Relaxed structures: Zn(0001) on LiCl(110) (rock salt structure)

The metal film is strained to fit the substrate, and the learned potential PET-MAD placed it. DFT then relaxed the substrate's upper half and the film's two nearest planes, with the rest of the film rigid.

The interface (25 Cl, 25 Li and 64 Zn atoms), relaxed in r2SCAN+rVV10:
114
Lattice="0 5.0798 0 -17.9599 0 0 0 0 28.6888" pbc="T T F"
Cl -14.376 2.537 5.5
Cl -10.784 2.537 5.5
Cl -7.192 2.537 5.5
Cl -3.6 2.537 5.5
Cl -0.008 2.537 5.5
Li -14.373 5.066 5.786
Li -10.781 5.066 5.786
Li -7.189 5.066 5.786
Li -3.597 5.066 5.786
Li -0.005 5.066 5.786
Li -16.181 2.533 7.188
Li -12.589 2.533 7.188
Li -8.997 2.533 7.188
Li -5.405 2.533 7.188
Li -1.813 2.533 7.188
Cl -16.17 5.078 7.337
Cl -12.579 5.078 7.337
Cl -8.986 5.078 7.337
Cl -5.394 5.078 7.337
Cl -1.802 5.078 7.337
Li -14.368 0 9.146
Li -10.776 0 9.146
Li -7.184 0 9.146
Li -3.592 0 9.146
Li 0 0 9.146
Cl -14.368 2.54 9.146
Cl -10.776 2.54 9.146
Cl -7.184 2.54 9.146
Cl -3.592 2.54 9.146
Cl 0 2.54 9.146
Cl -16.164 0.007 10.966
Cl -12.572 0.015 10.977
Cl -8.981 0.005 10.966
Li -16.179 2.547 11.025
Li -8.967 2.545 11.023
Li -5.396 2.528 11.024
Li -1.788 2.529 11.025
Li -12.575 2.556 11.019
Cl -5.388 5.069 10.967
Cl -1.796 5.07 10.968
Li -14.374 0.015 12.576
Li -10.771 0.011 12.577
Li -0.001 0.003 12.575
Li -7.183 5.077 12.574
Li -3.592 5.065 12.57
Cl -7.185 2.534 12.711
Cl -3.591 2.512 12.716
Cl 0 2.538 12.713
Cl -14.381 2.564 12.72
Cl -10.766 2.562 12.721
Zn -3.593 1.836 15.693
Zn -14.816 3.083 15.689
Zn -10.334 3.083 15.686
Zn -17.059 1.823 15.817
Zn -8.093 1.823 15.816
Zn -5.836 3.099 15.837
Zn -1.353 3.098 15.845
Zn -14.815 0.543 15.919
Zn -10.329 0.542 15.912
Zn -5.833 0.56 15.874
Zn -1.35 0.56 15.891
Zn -12.578 1.817 15.879
Zn -17.057 4.361 15.89
Zn -12.572 4.353 15.883
Zn -8.086 4.361 15.893
Zn -3.591 4.375 15.913
Zn -11.084 1.834 18.215
Zn -6.604 1.83 18.223
Zn -17.824 3.091 18.237
Zn -17.824 0.557 18.299
Zn -13.331 0.554 18.286
Zn -8.844 0.558 18.262
Zn -4.358 0.563 18.28
Zn -15.578 1.827 18.255
Zn -2.116 1.825 18.274
Zn -13.339 3.096 18.273
Zn -8.848 3.098 18.293
Zn -4.354 3.094 18.256
Zn -15.579 4.36 18.277
Zn -11.088 4.363 18.293
Zn -6.599 4.368 18.297
Zn -2.109 4.367 18.271
Zn -14.83 0.555 20.614
Zn -10.34 0.555 20.614
Zn -5.85 0.555 20.614
Zn -1.36 0.555 20.614
Zn -17.075 1.825 20.614
Zn -12.585 1.825 20.614
Zn -8.095 1.825 20.614
Zn -3.605 1.825 20.614
Zn -14.83 3.095 20.614
Zn -10.34 3.095 20.614
Zn -5.85 3.095 20.614
Zn -1.36 3.095 20.614
Zn -17.075 4.365 20.614
Zn -12.585 4.365 20.614
Zn -8.095 4.365 20.614
Zn -3.605 4.365 20.614
Zn -17.823 0.555 22.984
Zn -13.333 0.555 22.984
Zn -8.843 0.555 22.984
Zn -4.353 0.555 22.984
Zn -15.578 1.825 22.984
Zn -11.088 1.825 22.984
Zn -6.598 1.825 22.984
Zn -2.108 1.825 22.984
Zn -17.823 3.095 22.984
Zn -13.333 3.095 22.984
Zn -8.843 3.095 22.984
Zn -4.353 3.095 22.984
Zn -15.578 4.365 22.984
Zn -11.088 4.365 22.984
Zn -6.598 4.365 22.984
Zn -2.108 4.365 22.984

The strained film alone (64 Zn atoms), relaxed in r2SCAN+rVV10:
64
Lattice="0 5.0798 0 -17.9599 0 0 0 0 28.6888" pbc="T T F"
Zn -17.064 1.822 15.842
Zn -8.09 1.822 15.845
Zn -3.596 1.829 15.843
Zn -14.82 3.086 15.833
Zn -10.332 3.086 15.83
Zn -14.82 0.545 15.905
Zn -10.33 0.545 15.902
Zn -5.839 0.555 15.876
Zn -1.352 0.555 15.887
Zn -12.578 1.818 15.881
Zn -5.84 3.095 15.854
Zn -1.353 3.094 15.86
Zn -17.064 4.361 15.885
Zn -12.575 4.357 15.878
Zn -8.087 4.361 15.889
Zn -3.595 4.368 15.901
Zn -11.088 1.826 18.242
Zn -17.824 0.556 18.287
Zn -13.331 0.552 18.291
Zn -8.843 0.554 18.278
Zn -4.358 0.558 18.277
Zn -15.58 1.824 18.265
Zn -6.605 1.825 18.251
Zn -2.113 1.824 18.277
Zn -17.827 3.092 18.257
Zn -13.339 3.094 18.28
Zn -8.846 3.094 18.289
Zn -4.355 3.094 18.266
Zn -15.581 4.362 18.276
Zn -11.09 4.361 18.283
Zn -6.599 4.364 18.287
Zn -2.108 4.366 18.284
Zn -14.83 0.555 20.614
Zn -10.34 0.555 20.614
Zn -5.85 0.555 20.614
Zn -1.36 0.555 20.614
Zn -17.075 1.825 20.614
Zn -12.585 1.825 20.614
Zn -8.095 1.825 20.614
Zn -3.605 1.825 20.614
Zn -14.83 3.095 20.614
Zn -10.34 3.095 20.614
Zn -5.85 3.095 20.614
Zn -1.36 3.095 20.614
Zn -17.075 4.365 20.614
Zn -12.585 4.365 20.614
Zn -8.095 4.365 20.614
Zn -3.605 4.365 20.614
Zn -17.823 0.555 22.984
Zn -13.333 0.555 22.984
Zn -8.843 0.555 22.984
Zn -4.353 0.555 22.984
Zn -15.578 1.825 22.984
Zn -11.088 1.825 22.984
Zn -6.598 1.825 22.984
Zn -2.108 1.825 22.984
Zn -17.823 3.095 22.984
Zn -13.333 3.095 22.984
Zn -8.843 3.095 22.984
Zn -4.353 3.095 22.984
Zn -15.578 4.365 22.984
Zn -11.088 4.365 22.984
Zn -6.598 4.365 22.984
Zn -2.108 4.365 22.984

The substrate's slab alone (25 Cl and 25 Li atoms), relaxed in r2SCAN+rVV10:
50
Lattice="0 5.0798 0 -17.9599 0 0 0 0 28.6888" pbc="T T F"
Cl -14.376 2.537 5.5
Cl -10.784 2.537 5.5
Cl -7.192 2.537 5.5
Cl -3.6 2.537 5.5
Cl -0.008 2.537 5.5
Li -14.373 5.066 5.786
Li -10.781 5.066 5.786
Li -7.189 5.066 5.786
Li -3.597 5.066 5.786
Li -0.005 5.066 5.786
Li -16.181 2.533 7.188
Li -12.589 2.533 7.188
Li -8.997 2.533 7.188
Li -5.405 2.533 7.188
Li -1.813 2.533 7.188
Cl -16.17 5.078 7.337
Cl -12.579 5.078 7.337
Cl -8.986 5.078 7.337
Cl -5.394 5.078 7.337
Cl -1.802 5.078 7.337
Li -14.368 0 9.146
Li -10.776 0 9.146
Li -7.184 0 9.146
Li -3.592 0 9.146
Li 0 0 9.146
Cl -14.368 2.54 9.146
Cl -10.776 2.54 9.146
Cl -7.184 2.54 9.146
Cl -3.592 2.54 9.146
Cl 0 2.54 9.146
Cl -16.167 0.001 10.953
Cl -12.575 0.001 10.953
Cl -8.983 0.001 10.953
Cl -5.391 0.001 10.953
Cl -1.799 0.001 10.953
Li -16.183 2.536 11.099
Li -12.591 2.536 11.099
Li -8.999 2.536 11.099
Li -5.407 2.536 11.099
Li -1.815 2.536 11.099
Li -14.375 5.041 12.503
Li -10.783 5.041 12.503
Li -7.191 5.041 12.503
Li -3.599 5.041 12.503
Li -0.007 5.041 12.503
Cl -14.384 2.545 12.787
Cl -10.792 2.545 12.787
Cl -7.2 2.545 12.787
Cl -3.608 2.545 12.787
Cl -0.016 2.545 12.787

The strained film alone (64 Zn atoms), relaxed in r2SCAN+rVV10:
64
Lattice="0 5.0798 0 -17.9599 0 0 0 0 28.6888" pbc="T T F"
Zn -14.813 0.545 15.022
Zn -10.323 0.545 15.022
Zn -5.833 0.545 15.022
Zn -1.343 0.545 15.021
Zn -17.058 1.815 15.021
Zn -12.568 1.815 15.022
Zn -8.078 1.815 15.022
Zn -3.588 1.815 15.022
Zn -14.813 3.085 15.021
Zn -10.323 3.085 15.021
Zn -5.833 3.085 15.022
Zn -1.343 3.085 15.022
Zn -17.058 4.355 15.022
Zn -12.568 4.355 15.021
Zn -8.078 4.355 15.021
Zn -3.588 4.355 15.022
Zn -17.822 0.546 17.39
Zn -13.332 0.546 17.39
Zn -8.842 0.546 17.39
Zn -4.351 0.546 17.39
Zn -15.577 1.816 17.39
Zn -11.087 1.816 17.39
Zn -6.597 1.816 17.39
Zn -2.107 1.816 17.39
Zn -17.822 3.086 17.39
Zn -13.332 3.086 17.39
Zn -8.842 3.086 17.39
Zn -4.351 3.086 17.39
Zn -15.577 4.356 17.39
Zn -11.087 4.356 17.39
Zn -6.597 4.356 17.39
Zn -2.107 4.356 17.39
Zn -14.822 0.546 19.72
Zn -10.331 0.546 19.72
Zn -5.841 0.546 19.72
Zn -1.351 0.546 19.72
Zn -17.067 1.816 19.72
Zn -12.576 1.816 19.72
Zn -8.086 1.816 19.72
Zn -3.596 1.816 19.72
Zn -14.822 3.086 19.72
Zn -10.331 3.086 19.72
Zn -5.841 3.086 19.72
Zn -1.351 3.086 19.72
Zn -17.067 4.356 19.72
Zn -12.576 4.356 19.72
Zn -8.086 4.356 19.72
Zn -3.596 4.356 19.72
Zn -17.815 0.546 22.09
Zn -13.325 0.546 22.09
Zn -8.835 0.546 22.09
Zn -4.345 0.546 22.09
Zn -15.57 1.816 22.09
Zn -11.08 1.816 22.09
Zn -6.59 1.816 22.09
Zn -2.1 1.816 22.09
Zn -17.815 3.086 22.09
Zn -13.325 3.086 22.09
Zn -8.835 3.086 22.09
Zn -4.345 3.086 22.09
Zn -15.57 4.356 22.09
Zn -11.08 4.356 22.09
Zn -6.59 4.356 22.09
Zn -2.1 4.356 22.09
